Relaxed structures: amorphous SiO2/HfO2 with an oxide layer of 75% Yb and 25% Nd

Each slab has the added oxide between SiO2 below and HfO2 above. Learned potentials melted, quenched and relaxed it. DFT then relaxed only its middle, for up to 12 steps.

A slab (Hf24Nd2O108Si24Yb6), relaxed in r2SCAN:
164
Lattice="10.5 0 0 0 10.5 0 0 0 29" pbc="T T F"
O 8.038 7.598 5.147
O 1.297 8.131 5.232
O 9.515 9.741 5.169
O 1.614 5.299 5.349
O 1.598 0.231 5.397
O 8.597 4.931 5.532
O 2.584 2.646 5.646
O 6.602 9.758 5.626
Si 0.568 9.525 5.73
Si 8.099 9.102 5.777
O 4.185 0.449 6.107
O 0.085 3.268 6.144
Si 8.619 6.443 6.111
Si 1.216 6.733 6.073
Si 2.69 1.112 6.229
Si 1.607 3.85 6.154
O 10.165 6.702 6.512
Si 9.147 3.828 6.608
O 7.977 2.748 6.774
Si 5.559 10.349 6.765
O 2.138 6.81 7.408
O 8.351 9.051 7.388
O 0.426 9.484 7.356
O 6.371 1.012 7.513
O 7.773 6.522 7.483
O 2.039 4.202 7.673
O 2.243 1.185 7.799
O 9.152 0.88 7.974
Si 7.746 1.691 7.969
O 5.19 9.317 7.997
O 9.245 4.48 8.116
Si 9.56 9.828 8.144
Si 2.451 5.575 8.421
O 6.657 4.666 8.743
Si 8.066 5.465 8.664
O 4.051 5.562 8.666
Si 2.578 1.244 9.391
O 4.131 0.764 9.492
O 7.493 2.12 9.533
Si 4.991 9.89 9.494
Si 5.329 5.178 9.581
O 9.665 9.537 9.714
O 2.212 2.724 9.81
O 1.585 5.346 9.763
O 8.669 6.181 10.027
O 6.473 10.225 10.04
O 5.702 6.522 10.412
O 1.825 0.269 10.482
O 4.367 8.805 10.475
Si 1.423 3.914 10.594
Si 6.997 1.091 10.696
O 5.023 4.007 10.652
O 10.373 3.588 10.917
O 0.482 7.296 11.196
Si 9.381 6.916 11.299
Si 4.734 7.47 11.322
Si 9.236 9.78 11.255
O 3.27 6.744 11.445
O 8.28 0.565 11.544
O 5.887 1.742 11.658
O 8.614 8.332 11.684
O 2.26 4.065 11.926
Si 5.597 3.321 11.989
Si 1.575 10.325 12.022
Si 1.884 7.316 12.065
O 10.476 10.133 12.214
O 2.212 8.884 12.387
O 7.04 3.843 12.563
Yb 9.189 3.795 12.562
O 9.267 6.003 12.641
O 5.423 7.714 12.739
O 2.069 0.883 13.161
O 4.623 3.507 13.275
O 1.657 6.467 13.425
Yb 2.624 4.42 13.806
O 0.383 4.386 13.999
O 9.096 2.137 14.289
Hf 10.316 6.423 14.504
Yb 6.413 7.851 14.511
Si 1.988 0.925 14.801
Nd 6.228 3.676 14.951
O 8.454 4.54 15.133
O 8.515 7.317 15.134
O 6.715 9.832 15.113
O 1.912 2.539 15.236
O 0.738 0.063 15.382
O 0.708 7.852 15.397
O 3.279 0.193 15.51
Hf 10.055 3.371 15.484
Nd 8.857 0.216 15.639
O 6.221 5.915 15.56
O 3.894 4.739 15.735
O 4.199 7.912 16.046
O 5.229 2.056 16.237
Yb 2.181 8.904 16.32
O 10.328 5.404 16.444
Yb 5.312 10.483 16.537
Hf 8.117 5.984 16.661
O 9.705 2.072 16.94
Yb 3.443 2.946 16.888
Hf 4.746 6.231 16.913
O 6.689 7.321 17.48
O 7.281 0.293 17.619
O 7.286 4.384 17.637
O 1.807 1.085 17.916
O 1.731 7.337 17.959
O 1.629 3.935 18.063
O 4.124 4.824 18.314
Hf 0.424 5.7 18.364
O 3.756 9.67 18.394
O 9.045 6.402 18.523
Hf 0.271 2.176 18.622
O 3.953 2.295 19.084
O 4.679 7.259 19.102
O 9.851 3.981 19.183
O 9.656 0.75 19.337
Hf 6.6 7.533 19.402
Hf 2.898 0.601 19.482
Hf 7.761 0.6 19.491
Hf 7.902 4.199 19.482
Hf 2.82 7.797 19.557
Hf 2.979 3.986 19.657
O 7.105 2.424 20.014
O 1.821 5.863 20.049
O 6.87 9.376 20.103
O 1.64 2.359 20.196
O 6.83 5.745 20.174
O 1.824 9.408 20.156
O 2.943 0.613 21.757
O 8.194 0.612 21.761
O 2.941 4.112 21.759
O 8.193 4.112 21.763
O 2.944 7.612 21.756
O 8.195 7.611 21.761
O 0.415 0.612 21.949
O 5.666 0.613 21.953
O 0.414 4.113 21.953
O 5.664 4.11 21.953
O 0.415 7.613 21.953
O 5.668 7.611 21.952
Hf 1.53 2.364 22.24
Hf 6.781 2.362 22.245
Hf 1.529 5.864 22.239
Hf 6.78 5.86 22.244
Hf 1.531 9.362 22.238
Hf 6.782 9.362 22.243
Hf 4.194 0.611 23.343
Hf 9.446 0.611 23.344
Hf 4.193 4.11 23.343
Hf 9.444 4.112 23.347
Hf 4.194 7.611 23.34
Hf 9.445 7.612 23.346
O 2.898 2.364 23.715
O 8.15 2.364 23.72
O 2.897 5.867 23.714
O 8.148 5.863 23.719
O 2.899 9.365 23.713
O 8.149 9.365 23.718
O 0.092 2.36 23.767
O 5.34 2.361 23.77
O 0.091 5.862 23.768
O 5.339 5.86 23.765
O 0.092 9.362 23.766
O 5.34 9.36 23.766

A slab (Hf24Nd2O108Si24Yb6), relaxed in r2SCAN:
164
Lattice="10.5 0 0 0 10.5 0 0 0 29" pbc="T T F"
O 6.117 7.909 5.15
O 3.55 8.438 5.088
O 8.722 7.001 5.321
O 0.806 8.001 5.283
O 2.307 5.9 5.529
O 5.354 0.035 5.747
Si 2.321 7.546 5.71
O 6.654 5.325 5.79
Si 4.986 8.916 5.775
Si 7.18 6.887 5.88
O 6.625 2.439 6.152
Si 10.06 7.42 6.187
O 7.717 10.283 6.616
Si 6.469 0.862 6.672
O 0.992 3.598 6.723
Si 6.401 3.985 6.733
Si 1.484 5.181 6.778
O 0.138 6.085 6.947
O 9.618 8.591 7.239
O 4.889 4.062 7.303
O 2.421 7.739 7.325
O 7.299 7.582 7.366
O 4.834 8.659 7.381
Si 8.091 9.01 7.603
O 7.447 4.266 7.932
O 2.571 5.163 8.004
Si 1.266 2.675 8.058
O 0.709 1.144 8.171
O 2.889 2.609 8.249
Si 3.432 8.661 8.175
O 2.777 10.134 8.168
O 6.251 1.048 8.297
Si 3.678 4.028 8.369
Si 1.502 0.04 9.086
O 7.868 9.384 9.138
O 0.566 3.639 9.227
Si 6.997 0.231 9.532
Si 7.616 4.731 9.498
O 9.101 5.416 9.661
O 3.604 8.185 9.664
O 0.665 9.318 9.678
O 4.217 4.296 9.848
O 6.413 5.642 10.069
O 8.229 1.062 10.209
Si 0.122 4.889 10.158
O 2.024 1.034 10.278
O 0.877 6.314 10.268
O 7.627 3.459 10.499
Yb 9.83 7.849 10.464
O 6.003 10.204 10.699
Si 5.066 5.178 10.95
Si 7.979 2.186 11.35
Nd 2.559 7.749 11.497
O 4.226 6.325 11.613
O 0.213 4.248 11.654
Si 2.426 1.238 11.789
O 3.744 2.145 12.011
O 5.463 4.126 12.129
O 8.949 6.875 12.138
O 6.877 1.458 12.322
O 0.329 8.421 12.262
Si 6.298 10.411 12.275
O 2.665 10.231 12.377
O 9.089 2.473 12.499
O 1.183 1.885 12.689
Si 0.086 3.126 12.761
O 7.469 9.502 12.97
Si 4.407 3.28 13.071
Si 10.025 7.376 13.235
O 5.072 10.315 13.244
O 3.165 4.138 13.689
Si 3.543 10.112 13.764
O 0.62 6.412 13.893
O 5.265 2.521 14.205
O 0.252 3.501 14.322
O 3.365 8.656 14.321
O 9.188 8.146 14.51
Si 7.599 8.684 14.454
Nd 7.769 1.64 14.632
O 3.026 0.837 14.677
O 6.403 7.712 14.839
O 9.911 0.866 14.882
Yb 1.82 5.086 15.037
Hf 1.206 1.658 15.09
O 7.76 9.892 15.585
Yb 4.502 8.028 15.95
Yb 4.714 1.831 16.125
O 6.939 2.839 16.208
O 2.154 3.041 16.196
O 2.844 6.573 16.21
O 5.291 10.325 16.174
Yb 9.811 9.764 16.417
O 1.137 0.436 16.683
Hf 6.771 10.122 17.613
O 8.662 0.806 17.677
O 5.894 8.219 17.681
O 0.846 4.969 17.757
O 0.771 8.432 17.759
O 8.569 8.54 17.834
O 8.567 4.842 17.937
O 5.969 4.935 17.873
O 3.353 8.498 17.887
O 3.262 1.413 17.982
O 5.986 1.52 17.992
Hf 7.108 3.335 18.137
O 3.302 4.856 18.13
Hf 2.058 6.651 18.125
Hf 2.079 3.29 18.213
Yb 7.293 6.649 18.186
Hf 2.086 10.065 18.235
O 0.377 2.89 19.183
Hf 9.925 4.889 19.343
Hf 9.835 8.392 19.449
O 5.749 10.085 19.442
O 0.489 10.293 19.418
Hf 9.547 1.256 19.477
Hf 4.641 1.404 19.539
Hf 4.716 4.966 19.52
Hf 4.692 8.355 19.494
O 0.508 6.651 19.553
O 5.714 3.205 19.713
O 8.417 3.002 19.832
O 5.794 6.686 19.758
O 3.231 6.721 19.862
O 8.571 6.672 19.904
O 3.253 10.138 19.946
O 3.186 3.052 19.961
O 8.543 10.059 20.026
O 4.415 1.375 21.582
O 9.664 1.372 21.581
O 4.415 4.864 21.581
O 9.664 4.869 21.58
O 4.418 8.364 21.576
O 9.67 8.366 21.58
O 1.885 1.367 21.771
O 7.135 1.369 21.775
O 1.886 4.866 21.772
O 7.136 4.867 21.777
O 1.89 8.367 21.779
O 7.141 8.366 21.769
Hf 3.005 3.118 22.063
Hf 8.254 3.118 22.063
Hf 3.005 6.616 22.059
Hf 8.256 6.616 22.062
Hf 3.002 10.119 22.061
Hf 8.253 10.119 22.057
Hf 0.416 1.367 23.166
Hf 5.667 1.367 23.168
Hf 0.418 4.867 23.166
Hf 5.667 4.865 23.169
Hf 0.417 8.366 23.168
Hf 5.67 8.365 23.16
O 4.371 3.124 23.541
O 9.622 3.124 23.538
O 4.374 6.618 23.531
O 9.624 6.619 23.538
O 4.37 10.12 23.532
O 9.618 10.121 23.533
O 1.565 3.115 23.589
O 6.815 3.114 23.593
O 1.566 6.615 23.588
O 6.816 6.619 23.589
O 1.561 10.119 23.59
O 6.811 10.114 23.582

A slab (Hf24Nd2O108Si24Yb6), relaxed in r2SCAN:
164
Lattice="10.5 0 0 0 10.5 0 0 0 29" pbc="T T F"
O 10.174 3.996 5.298
O 0.719 6.55 5.366
O 10.313 9.225 5.459
O 7.575 3.194 5.6
O 9.475 1.37 5.689
O 2.319 4.42 5.676
O 6.128 1.006 5.776
Si 0.816 5 5.93
Si 9.132 2.937 6.006
O 4.923 3.544 5.951
Si 0.765 8.012 6.069
O 2.261 8.677 6.13
O 4.152 6.164 6.219
Si 10.264 0.127 6.343
Si 6.217 2.586 6.277
Si 3.755 4.588 6.449
O 5.412 8.695 6.353
O 3.888 0.28 6.529
O 1.303 0.606 6.559
Si 5.433 10.312 6.67
Si 2.505 10.096 6.932
Si 4.936 7.294 7.095
O 0.504 5.069 7.528
O 6.242 6.45 7.542
O 9.269 3.171 7.611
O 0.287 7.834 7.614
O 9.679 10.195 7.806
O 6.409 2.52 7.902
O 3.454 4.271 8.013
O 8.171 8.088 7.964
O 6.099 10.469 8.153
Si 9.75 4.507 8.396
O 4.032 7.667 8.399
Si 9.619 8.668 8.364
O 8.523 5.543 8.522
Si 7.463 6.754 8.535
O 2.544 9.824 8.524
Si 6.594 1.3 8.963
Si 3.183 8.615 9.372
O 8.146 1.499 9.51
Si 3.189 4.133 9.598
O 9.692 3.704 9.848
O 0.115 5.813 9.818
O 2.029 3.03 9.864
O 6.7 6.982 9.928
O 1.899 7.935 10.033
O 9.661 8.567 9.999
O 2.741 5.548 10.234
O 4.583 3.776 10.39
O 6.007 1.025 10.499
Si 1.429 6.468 10.47
O 4.234 9.017 10.52
Si 9.047 2.356 10.55
O 10.424 1.527 10.87
Si 1.309 2.377 11.194
O 7.528 9.424 11.242
Si 8.907 8.572 11.436
Si 6.717 6.654 11.486
Yb 9.76 5.012 11.604
Si 6.649 0.206 11.786
O 8.44 3.135 11.836
O 6.506 5.078 11.758
O 2.334 1.398 11.891
Si 5.22 4.022 11.858
O 8.317 7 11.86
O 0.889 6.573 11.991
Si 4.524 8.712 12.074
O 0.825 3.621 12.187
O 5.61 7.514 12.276
O 5.279 10.125 12.559
O 5.576 2.698 12.701
O 9.852 8.985 12.666
O 4.201 4.795 12.888
O 3.204 8.657 12.944
O 7.606 0.763 12.967
Yb 3.398 0.696 13.459
Yb 1.195 7.966 13.58
Yb 7.248 2.546 14.088
O 1.479 10.249 14.154
Nd 9.651 0.176 14.349
O 3.039 2.831 14.278
Si 4.139 4.03 14.33
Yb 0.888 3.53 14.398
O 9.458 2.553 14.509
O 0.842 5.826 14.456
O 5.557 3.821 15.192
O 3.616 5.158 15.409
O 3.689 0.374 15.579
O 2.339 7.975 15.626
O 10.248 8.586 15.628
O 6.504 1.286 15.69
Hf 1.945 6.037 16.082
Hf 1.976 9.894 16.095
O 0.425 0.769 16.318
O 1.174 4.154 16.414
Hf 5.188 0.775 16.96
Hf 4.912 4.476 17.122
O 5.984 9.482 17.439
O 8.602 6.435 17.527
Hf 9.798 8.059 17.457
O 3.879 2.726 17.618
Nd 9.898 4.497 17.72
O 3.385 5.987 17.706
O 3.374 9.763 17.727
O 8.663 9.76 17.661
O 8.967 2.431 17.829
O 5.924 6.121 17.825
O 0.82 6.609 17.853
O 6.418 3.6 18.016
Yb 4.683 7.896 18.042
Hf 10.017 0.754 18.073
O 0.739 9.367 18.198
O 6.27 1.019 18.884
O 1.177 1.259 19.062
Hf 7.237 9.716 19.146
Hf 7.515 2.585 19.232
Hf 2.615 2.742 19.215
O 1.14 4.247 19.221
Hf 7.423 6.391 19.199
Hf 2.205 5.96 19.317
Hf 2.299 9.93 19.346
O 6.167 8.019 19.561
O 8.74 7.964 19.636
O 8.431 4.54 19.702
O 3.139 7.942 19.69
O 8.711 0.824 19.786
O 3.533 0.987 19.824
O 3.601 4.488 19.793
O 2.266 2.722 21.382
O 7.517 2.724 21.386
O 2.258 6.208 21.384
O 7.508 6.208 21.386
O 2.265 9.712 21.383
O 7.517 9.711 21.384
O 4.792 2.717 21.579
O 10.041 2.713 21.576
O 4.784 6.216 21.585
O 10.034 6.21 21.581
O 4.787 9.713 21.58
O 10.041 9.708 21.573
Hf 3.676 0.966 21.868
Hf 8.927 0.961 21.866
Hf 3.67 4.464 21.871
Hf 8.917 4.46 21.872
Hf 3.671 7.963 21.872
Hf 8.922 7.959 21.869
Hf 1.008 2.713 22.964
Hf 6.259 2.716 22.969
Hf 1.003 6.208 22.968
Hf 6.254 6.213 22.972
Hf 1.007 9.709 22.964
Hf 6.257 9.713 22.966
O 2.299 0.965 23.333
O 7.55 0.965 23.333
O 2.294 4.462 23.342
O 7.544 4.464 23.347
O 2.295 7.961 23.339
O 7.547 7.961 23.337
O 5.11 0.964 23.394
O 10.36 0.959 23.391
O 5.103 4.464 23.4
O 10.353 4.46 23.398
O 5.106 7.968 23.402
O 10.356 7.961 23.396

A slab (Hf24Nd2O108Si24Yb6), relaxed in r2SCAN:
164
Lattice="10.5 0 0 0 10.5 0 0 0 29" pbc="T T F"
O 3.506 0.895 5.075
O 6.03 0.002 5.202
O 0.724 1.404 5.225
O 8.492 1.073 5.303
O 3.828 8.836 5.514
Si 4.524 10.298 5.738
Si 2.151 1.126 5.957
Si 7.138 0.727 6.147
Si 9.848 1.529 6.082
O 7.426 4.479 6.131
O 1.508 7.546 6.075
O 4.62 3.964 6.187
O 1.972 4.996 6.284
O 9.909 5.659 6.365
O 9.697 3.078 6.489
Si 2.565 8.672 6.558
O 6.497 2.115 6.718
Si 0.924 6.165 6.749
O 1.912 10.171 6.679
Si 6.124 3.7 6.79
Si 8.919 4.444 6.837
O 2.488 2.455 6.853
Si 3.104 3.962 6.854
O 7.571 10.186 7.331
O 4.598 0.019 7.376
O 9.974 0.565 7.395
O 3.237 8.404 8.032
Si 8.942 10.105 8.213
O 6.092 4.233 8.333
O 3.309 4.565 8.319
O 0.801 6.593 8.318
O 9.435 8.549 8.448
O 8.658 4.427 8.455
Si 4.135 9.627 8.661
Si 10.415 7.562 9.263
Si 7.346 4.333 9.401
O 5.351 9.048 9.532
O 3.338 0.161 9.635
O 8.801 0.296 9.647
Si 2.506 4.114 9.659
O 2.296 2.56 9.831
O 0.926 8.513 10.08
O 7.115 5.631 10.296
O 9.527 6.676 10.254
O 7.675 3.155 10.458
O 1.831 5.156 10.572
Si 2.629 1.141 10.708
O 7.295 8.029 10.897
Si 6.044 9.039 11.01
Si 8.105 6.658 11.073
Si 8.47 0.12 11.222
O 1.273 0.369 11.194
O 6.87 10.402 11.333
Si 0.682 9.374 11.437
O 9.578 9.522 11.784
O 3.394 1.685 11.983
Si 8.181 2.962 12.006
O 8.727 1.442 12.066
O 4.988 8.779 12.184
O 9.565 3.73 12.503
O 3.683 4.789 12.534
Yb 1.679 5.919 12.593
O 8.511 6.332 12.563
O 1.409 8.455 12.556
O 7.014 3.324 13.025
O 5.811 6.53 13.531
Yb 3.321 2.862 13.672
Si 4.463 5.663 13.654
O 1.307 4.119 13.801
O 3.282 6.843 13.901
Si 10.264 3.543 13.963
Hf 5.159 8.374 14.138
O 7.022 9.216 14.223
O 0.457 6.775 14.315
O 10.334 1.959 14.399
Nd 8.626 7.274 14.524
Hf 1.773 8.427 14.592
O 3.517 9.417 14.695
O 4.857 1.838 14.763
O 4.665 4.579 14.878
Yb 6.467 3.017 14.956
O 0.727 10.028 15.108
O 2.309 1.641 15.172
O 9.517 4.287 15.2
Si 0.796 1.115 15.394
O 7.665 1.197 15.523
Si 7.301 10.104 15.612
Yb 3.927 0.499 16.049
O 5.167 7.352 16.03
O 8.501 9.195 16.244
Yb 0.631 5.622 16.293
O 5.808 9.902 16.326
O 1.866 7.505 16.354
O 9.294 6.671 16.674
O 0.497 1.548 16.968
Yb 4.584 5.479 16.951
O 6.266 3.819 17.126
O 2.631 4.399 17.098
Nd 8.809 2.442 17.334
O 0.016 4.015 17.835
Hf 5.311 8.301 17.849
O 3.533 9.605 17.836
O 3.695 1.863 17.93
Hf 8.992 8.087 18.021
O 6.879 1.366 18.107
O 0.199 9.15 18.082
Hf 1.782 2.941 18.152
O 6.212 6.443 18.282
O 3.764 7.003 18.344
Hf 2.075 7.994 18.272
O 7.175 8.939 18.353
Hf 5.439 2.599 18.578
O 0.841 6.49 18.567
O 9.077 1.131 19.203
O 1.751 1.207 19.444
O 8.796 6.515 19.429
Hf 7.155 0.007 19.583
Hf 3.569 0.185 19.603
Hf 10.404 5.096 19.561
Hf 7.141 5.365 19.614
Hf 0.122 10.484 19.577
O 8.641 3.969 19.85
O 1.568 3.886 19.913
O 5.553 4.043 19.917
O 5.224 9.231 19.898
O 5.283 1.217 20.009
O 1.952 9.182 20.021
O 8.901 9.259 20.064
O 0.061 5.158 21.644
O 3.546 5.159 21.644
O 7.051 5.157 21.64
O 0.06 10.409 21.648
O 3.555 10.407 21.652
O 7.059 10.408 21.653
O 0.061 2.631 21.846
O 3.558 2.631 21.845
O 7.062 2.632 21.842
O 0.054 7.883 21.839
O 3.554 7.882 21.845
O 7.056 7.882 21.836
Hf 1.809 3.749 22.132
Hf 5.308 3.748 22.126
Hf 8.812 3.746 22.129
Hf 1.804 8.999 22.133
Hf 5.306 8.999 22.136
Hf 8.806 8.999 22.132
Hf 0.06 1.16 23.236
Hf 3.56 1.162 23.235
Hf 7.061 1.165 23.235
Hf 0.054 6.413 23.229
Hf 3.552 6.41 23.229
Hf 7.053 6.412 23.225
O 1.805 5.119 23.606
O 5.301 5.119 23.595
O 8.805 5.121 23.596
O 1.807 10.368 23.607
O 5.309 10.369 23.609
O 8.813 10.369 23.605
O 1.811 2.311 23.663
O 5.312 2.311 23.655
O 8.81 2.312 23.662
O 1.801 7.562 23.659
O 5.306 7.559 23.657
O 8.802 7.561 23.656

A slab (Hf24Nd2O108Si24Yb6), relaxed in r2SCAN:
164
Lattice="10.5 0 0 0 10.5 0 0 0 29" pbc="T T F"
O 4.682 3.587 5.167
O 5.248 6.187 5.244
O 3.889 1.062 5.251
O 7.399 4.626 5.279
O 4.439 8.883 5.341
O 2.062 2.992 5.604
O 0.279 1.008 5.683
Si 5.783 4.693 5.662
Si 3.622 2.554 5.89
O 9.86 3.636 5.855
O 8.658 9.953 5.94
O 9.553 6.292 6.013
Si 5.192 7.603 6.039
Si 4.602 10.347 6.048
O 6.201 0.14 6.216
Si 0.587 2.57 6.175
Si 8.778 4.847 6.179
O 6.732 8.081 6.316
O 0.325 8.695 6.45
Si 10.162 10.208 6.481
Si 7.301 9.563 6.718
Si 10.303 7.266 7.104
O 5.727 4.439 7.254
O 4.367 7.405 7.409
O 3.867 2.398 7.509
O 4.069 10.345 7.593
O 8.222 4.952 7.726
O 1.017 6.368 7.72
O 0.714 2.523 7.791
O 10.142 0.188 8.035
O 9.318 7.638 8.348
O 7.586 9.566 8.321
Si 6.739 4.906 8.412
Si 4.22 1.172 8.535
O 5.878 1.386 8.799
Si 10.347 1.604 8.802
O 8.73 2.052 8.898
Si 4.479 6.776 8.883
O 3.299 5.649 9.001
Si 1.686 5.909 9.112
O 5.976 6.185 9.087
Si 8.558 8.703 9.346
Si 7.185 2.125 9.468
O 6.812 3.714 9.511
O 4.033 8.026 9.845
O 1.023 4.646 9.875
O 3.598 1.294 10.025
O 1.495 7.229 10.029
O 9.636 9.533 10.246
O 0.439 1.323 10.261
O 7.59 8.03 10.44
Si 2.586 8.28 10.525
O 1.861 9.714 10.518
Si 0.353 10.32 10.946
O 7.269 1.515 10.997
Si 1.247 4.213 11.439
Si 3.582 1.983 11.508
O 2.44 3.111 11.523
O 7.264 5.797 11.903
Si 7.73 7.339 11.922
O 5.069 2.611 11.999
O 10.316 3.754 12.036
O 2.869 8.014 12.112
O 1.852 5.497 12.212
Si 6.664 2.093 12.367
O 9.238 7.534 12.476
O 0.361 10.357 12.544
O 3.288 0.981 12.778
O 7.671 3.299 12.874
Si 2.766 6.566 12.983
O 6.668 7.923 13.09
Si 9.263 3.573 13.284
O 4.228 6.136 13.349
Yb 2.18 9.687 13.413
O 6.365 1.12 13.633
Yb 6.236 5.611 13.683
O 1.837 7.226 14.136
O 9.795 2.371 14.241
O 9.374 4.874 14.286
Yb 4.58 1.958 14.359
Nd 9.528 7.413 14.625
O 5.154 3.963 14.673
O 3.649 9.238 15.032
Nd 6.196 8.8 15.095
O 2.208 3.888 15.212
O 0.895 9.426 15.198
O 8.338 9.414 15.17
Yb 9.793 0.386 15.339
O 7.221 6.652 15.509
Yb 0.168 3.926 15.784
Hf 2.331 7.978 15.934
Hf 3.815 4.385 16.106
O 3.882 6.511 16.241
O 0.607 6.595 16.301
O 4.306 2.256 16.425
O 10.331 2.052 16.709
Yb 7.459 6.143 17.572
O 9.488 4.842 17.711
O 9.805 10.188 17.678
O 5.394 10.254 17.653
O 5.542 4.889 17.77
O 2.592 4.959 17.891
O 2.315 10.318 17.877
Hf 3.951 1.123 18.046
O 2.306 7.594 17.983
O 2.263 2.337 18.06
Hf 0.659 1.144 18.241
O 5.98 7.551 18.194
Hf 0.362 6.492 18.277
O 9.034 7.467 18.272
Hf 4.135 6.488 18.351
O 7.548 2.746 19.13
Hf 5.695 9.229 19.327
Hf 9.39 9.179 19.32
O 4.318 2.641 19.376
Hf 2.327 3.763 19.445
O 0.305 2.66 19.544
Hf 5.917 3.826 19.477
Hf 9.173 3.813 19.452
Hf 2.3 9.046 19.488
O 0.56 7.968 19.672
O 4.032 7.975 19.724
O 0.636 5.17 19.849
O 7.552 9.919 19.807
O 7.555 5.221 19.851
O 0.577 10.443 19.945
O 4.033 10.482 19.899
O 4.07 5.174 19.951
O 2.309 4.01 21.55
O 5.808 4.01 21.549
O 2.319 9.26 21.546
O 9.314 9.262 21.547
O 9.303 4.012 21.552
O 5.82 9.26 21.55
O 2.311 1.289 21.739
O 5.813 1.288 21.747
O 9.312 1.292 21.743
O 2.313 6.539 21.744
O 5.815 6.539 21.746
O 9.314 6.539 21.745
Hf 0.561 0.177 22.025
Hf 4.062 0.175 22.029
Hf 7.563 0.175 22.033
Hf 0.562 5.426 22.032
Hf 4.063 5.426 22.03
Hf 7.562 5.424 22.034
Hf 2.309 2.761 23.133
Hf 5.809 2.763 23.135
Hf 9.309 2.762 23.136
Hf 2.316 8.013 23.131
Hf 5.817 8.012 23.136
Hf 9.316 8.013 23.133
O 0.554 4.057 23.506
O 4.058 4.06 23.507
O 7.552 4.057 23.51
O 0.565 9.308 23.499
O 4.067 9.311 23.507
O 7.568 9.309 23.509
O 0.561 1.614 23.556
O 4.057 1.617 23.555
O 7.561 1.615 23.561
O 0.566 6.867 23.56
O 4.064 6.869 23.555
O 7.566 6.865 23.561

A slab (Hf24Nd2O108Si24Yb6), relaxed in r2SCAN:
164
Lattice="10.5 0 0 0 10.5 0 0 0 29" pbc="T T F"
O 6.951 3.549 5.229
O 6.337 0.711 5.299
O 4.456 2.57 5.6
O 8.089 6.135 5.555
O 9.718 8.455 5.612
Si 6.037 2.273 5.74
O 7.079 8.586 5.781
O 1.895 8.942 5.763
O 0.237 0.528 5.906
Si 8.378 7.651 6.147
O 2.039 2.406 6.236
Si 7.242 4.876 6.201
Si 0.393 9.435 6.205
Si 6.135 9.835 6.22
O 3.613 6.975 6.29
O 4.548 9.423 6.27
O 5.799 5.492 6.595
Si 3.227 8.515 6.618
O 9.952 2.892 6.727
Si 0.662 1.818 6.812
Si 3.451 2.865 6.855
O 3.433 4.455 7.137
Si 4.321 5.8 7.161
O 6.229 2.314 7.338
O 8.01 4.345 7.546
O 8.595 7.397 7.734
O 6.647 10.227 7.718
O 0.296 9.447 7.818
Si 8.977 3.139 8.01
O 2.76 8.645 8.192
Si 6.831 1.205 8.339
O 3.767 2.085 8.273
O 0.946 1.65 8.423
O 8.358 1.677 8.441
O 4.397 6.359 8.657
Si 1.286 8.733 8.88
O 0.512 7.299 9.056
Si 2.382 2.012 9.209
Si 9.356 7.31 9.165
O 9.803 3.664 9.275
O 6.153 1.413 9.766
O 2.242 3.491 9.822
O 8.895 5.999 9.977
O 9.019 8.582 10.12
O 2.693 0.848 10.271
Si 4.43 6.235 10.268
O 1.023 9.427 10.412
Si 9.618 4.65 10.52
O 2.851 6.063 10.616
Si 2.109 4.657 10.943
O 5.1 4.875 10.913
O 5.165 7.523 10.911
O 0.575 5.011 11.104
Si 5.923 1.259 11.354
Si 9.934 9.141 11.35
Si 2.217 10.251 11.362
O 3.197 9 11.535
O 5.425 10.208 11.459
O 8.768 3.985 11.693
O 9.566 0.081 11.798
O 4.694 2.322 11.824
Si 4.772 8.793 11.874
Si 4.579 3.94 12.146
O 2.908 4.051 12.24
O 7.086 1.606 12.324
O 10.209 8.091 12.52
O 1.806 0.358 12.75
Si 8.963 4.069 13.316
O 5.077 8.495 13.411
Yb 8.445 0.551 13.524
O 5.079 4.303 13.611
O 10.218 5.087 13.642
O 7.726 5.009 13.812
Yb 8.704 7.019 13.76
Nd 3.081 1.847 14.022
O 9.233 2.639 13.975
O 7.867 8.981 13.989
O 10.056 0.27 14.943
O 6.421 0.492 15.071
O 1.798 3.428 15.13
Hf 6.122 8.837 15.086
Nd 0.885 9.013 15.075
Hf 6.125 5.022 15.238
O 2.133 6.841 15.186
O 6.892 6.928 15.247
Hf 0.786 5.319 15.355
O 2.586 0.187 15.521
O 9.883 6.984 15.485
O 6.993 3.196 15.649
Yb 0.048 2.154 15.682
O 4.567 2.335 15.769
Si 6.1 1.854 15.892
O 4.496 8.355 16.159
O 4.46 5.325 16.326
O 9.95 4.277 16.446
Hf 3.312 6.973 16.853
Yb 8.434 7.158 17.154
O 7.03 8.919 17.236
Yb 3.092 3.437 17.317
O 1.845 5.317 17.3
O 7.095 5.308 17.29
O 1.876 8.619 17.337
O 9.686 9.004 17.333
O 6.652 1.525 17.428
O 9.319 1.641 17.404
O 1.451 1.741 17.364
Hf 2.834 0.041 17.58
Yb 8.297 3.532 17.611
Hf 8.401 10.444 17.924
O 3.865 1.63 18.184
O 9.915 6.76 18.635
O 4.655 6.928 18.582
O 4.359 9.77 18.603
O 4.689 3.805 18.748
Hf 5.882 5.382 18.926
Hf 0.531 8.59 18.92
Hf 5.828 8.642 18.935
Hf 0.345 1.807 19.029
Hf 0.668 5.202 18.98
Hf 5.556 1.954 19.079
O 9.852 3.601 19.1
O 1.74 10.44 19.327
O 9.735 0.002 19.365
O 1.877 3.466 19.39
O 7.053 3.451 19.42
O 7.147 7.011 19.41
O 6.987 10.457 19.434
O 1.79 6.983 19.473
O 0.701 1.73 21.051
O 5.95 1.731 21.058
O 0.701 5.231 21.053
O 5.951 5.23 21.059
O 0.702 8.73 21.053
O 5.952 8.73 21.058
O 3.23 8.726 21.25
O 3.229 1.726 21.253
O 8.477 1.726 21.254
O 3.229 5.226 21.252
O 8.478 5.227 21.253
O 8.479 8.725 21.254
Hf 2.116 3.476 21.536
Hf 7.365 3.476 21.542
Hf 2.116 6.976 21.536
Hf 7.365 6.976 21.542
Hf 2.117 10.476 21.537
Hf 7.366 10.475 21.543
Hf 4.702 1.724 22.643
Hf 9.954 1.725 22.637
Hf 4.701 5.225 22.642
Hf 9.953 5.225 22.638
Hf 4.701 8.724 22.641
Hf 9.954 8.724 22.64
O 0.748 3.477 23.008
O 5.997 3.478 23.016
O 0.749 6.978 23.01
O 5.997 6.979 23.016
O 0.748 10.479 23.01
O 5.997 10.478 23.015
O 3.556 3.477 23.064
O 8.809 3.476 23.064
O 3.556 6.975 23.063
O 8.808 6.975 23.067
O 3.557 10.475 23.065
O 8.809 10.475 23.066
